Relaxed structures: Fm-3m Cu(110) on P-3m1 CaO2H2(0001)

5 cells of Cu(110) on 4 of CaO2H2(0001), with [001] along [11-20]; the film is strained by +0.1% and −1.9% in the plane and +0.6% along its normal. The learned potential PET-MAD placed the film on the substrate, for up to three pairs of terminations. DFT then relaxed up to 6 Å on each side of the interface, with the rest of the substrate held and the rest of the film rigid, and the same atoms of each slab alone.

The interface (Ca16Cu50H32O32), relaxed in r2SCAN+rVV10:
130
Lattice="3.5726 0 0 0 12.3759 0 0 0 44.8" pbc="T T F"
H 1.794 1.021 6.989
H 0.008 4.114 6.989
H 1.794 7.208 6.989
H 0.008 10.303 6.989
O 1.79 1.023 7.947
O 0.004 4.117 7.947
O 1.79 7.21 7.947
O 0.004 10.305 7.947
Ca 1.792 3.085 9.08
Ca 0.005 6.179 9.08
Ca 1.792 9.273 9.08
Ca 0.005 12.367 9.08
O 0.005 2.055 10.23
O 1.792 5.149 10.23
O 0.005 8.243 10.23
O 1.792 11.337 10.23
H 0 2.052 11.191
H 1.786 5.146 11.191
H 0 8.24 11.191
H 1.786 11.334 11.191
H 1.784 1.031 11.771
H 3.571 4.125 11.771
H 1.784 7.219 11.771
H 3.571 10.313 11.771
O 1.786 1.031 12.733
O 0 4.125 12.733
O 1.786 7.219 12.733
O 0 10.313 12.733
Ca 0 0 13.882
Ca 1.786 3.094 13.882
Ca 0 6.188 13.882
Ca 1.786 9.282 13.882
O 0 2.063 15.031
O 1.786 5.157 15.031
O 0 8.251 15.031
O 1.786 11.345 15.031
H 0 2.063 15.998
H 1.786 5.157 15.998
H 0 8.251 15.998
H 1.786 11.345 15.998
H 1.786 1.031 16.495
H 0 4.125 16.495
H 1.786 7.219 16.495
H 0 10.313 16.495
O 1.786 1.031 17.462
O 0 4.125 17.462
O 1.786 7.219 17.462
O 0 10.313 17.462
Ca 0 0 18.611
Ca 1.786 3.094 18.611
Ca 0 6.188 18.611
Ca 1.786 9.282 18.611
O 0 2.063 19.76
O 1.786 5.157 19.76
O 0 8.251 19.76
O 1.786 11.345 19.76
H 3.514 2.063 20.722
H 1.798 5.141 20.724
H 3.553 8.256 20.723
H 1.821 11.35 20.723
H 1.727 1.072 21.14
H 0.025 10.297 21.149
H 3.545 4.219 21.269
H 1.749 7.114 21.322
O 1.784 1.062 22.101
O 3.556 10.294 22.111
O 3.51 4.183 22.231
O 1.762 7.165 22.284
Ca 0.009 0.004 23.231
Ca 1.71 3.079 23.298
Ca 1.759 9.302 23.276
Ca 3.556 6.197 23.469
O 1.795 11.366 24.325
O 3.513 2.063 24.39
O 3.567 8.297 24.469
O 1.737 5.092 24.601
H 3.15 1.842 25.266
H 2.339 4.771 25.302
H 3.135 8.543 25.309
H 2.083 11.402 25.255
Cu 0.874 5.298 26.715
Cu 0.882 0.342 26.825
Cu 0.891 2.81 26.792
Cu 0.914 7.773 26.751
Cu 0.876 10.25 26.814
Cu 2.668 1.58 27.948
Cu 2.678 4.056 27.922
Cu 2.684 6.531 27.913
Cu 2.671 9.006 27.933
Cu 2.669 11.481 27.952
Cu 0.888 2.819 29.247
Cu 0.887 5.293 29.201
Cu 0.89 7.765 29.221
Cu 0.881 0.341 29.273
Cu 0.883 10.241 29.264
Cu 2.671 1.581 30.503
Cu 2.67 4.058 30.488
Cu 2.671 6.527 30.483
Cu 2.673 8.999 30.495
Cu 2.668 11.478 30.506
Cu 0.884 5.291 31.745
Cu 0.884 0.341 31.773
Cu 0.884 2.818 31.761
Cu 0.884 7.763 31.751
Cu 0.884 10.238 31.769
Cu 2.67 1.577 33.033
Cu 2.67 4.053 33.033
Cu 2.67 6.528 33.033
Cu 2.67 9.003 33.033
Cu 2.67 11.478 33.033
Cu 0.884 0.34 34.278
Cu 0.884 2.815 34.278
Cu 0.884 5.29 34.278
Cu 0.884 7.765 34.278
Cu 0.884 10.241 34.278
Cu 2.671 1.579 35.522
Cu 2.671 4.054 35.522
Cu 2.671 6.53 35.522
Cu 2.671 9.005 35.522
Cu 2.671 11.48 35.522
Cu 0.883 0.338 36.819
Cu 0.883 2.813 36.819
Cu 0.883 5.288 36.819
Cu 0.883 7.763 36.819
Cu 0.883 10.239 36.819
Cu 2.668 1.574 37.966
Cu 2.668 4.049 37.966
Cu 2.668 6.524 37.966
Cu 2.668 8.999 37.966
Cu 2.668 11.475 37.966

The strained slab of Fm-3m Cu(110) alone (Cu50), relaxed in r2SCAN+rVV10:
50
Lattice="3.5726 0 0 0 12.3759 0 0 0 25.6" pbc="T T F"
Cu 0.866 0.337 7.175
Cu 0.866 2.812 7.174
Cu 0.866 5.288 7.174
Cu 0.866 7.763 7.175
Cu 0.866 10.238 7.174
Cu 2.652 1.574 8.32
Cu 2.652 4.05 8.319
Cu 2.652 6.525 8.32
Cu 2.652 9 8.32
Cu 2.652 11.475 8.32
Cu 0.866 0.335 9.642
Cu 0.866 2.81 9.641
Cu 0.866 5.285 9.641
Cu 0.866 7.76 9.642
Cu 0.866 10.235 9.641
Cu 2.653 1.572 10.889
Cu 2.653 4.047 10.889
Cu 2.652 6.522 10.889
Cu 2.652 8.997 10.889
Cu 2.652 11.472 10.889
Cu 0.866 0.334 12.16
Cu 0.866 2.809 12.16
Cu 0.866 5.284 12.16
Cu 0.866 7.759 12.16
Cu 0.866 10.235 12.16
Cu 2.653 1.572 13.428
Cu 2.653 4.047 13.428
Cu 2.653 6.522 13.428
Cu 2.653 8.997 13.428
Cu 2.653 11.472 13.428
Cu 0.866 0.334 14.673
Cu 0.866 2.809 14.673
Cu 0.866 5.284 14.673
Cu 0.866 7.759 14.673
Cu 0.866 10.235 14.673
Cu 2.653 1.573 15.917
Cu 2.653 4.049 15.917
Cu 2.653 6.524 15.917
Cu 2.653 8.999 15.917
Cu 2.653 11.474 15.917
Cu 0.865 0.332 17.213
Cu 0.865 2.807 17.213
Cu 0.865 5.282 17.213
Cu 0.865 7.758 17.213
Cu 0.865 10.233 17.213
Cu 2.65 1.568 18.361
Cu 2.65 4.043 18.361
Cu 2.65 6.519 18.361
Cu 2.65 8.994 18.361
Cu 2.65 11.469 18.361
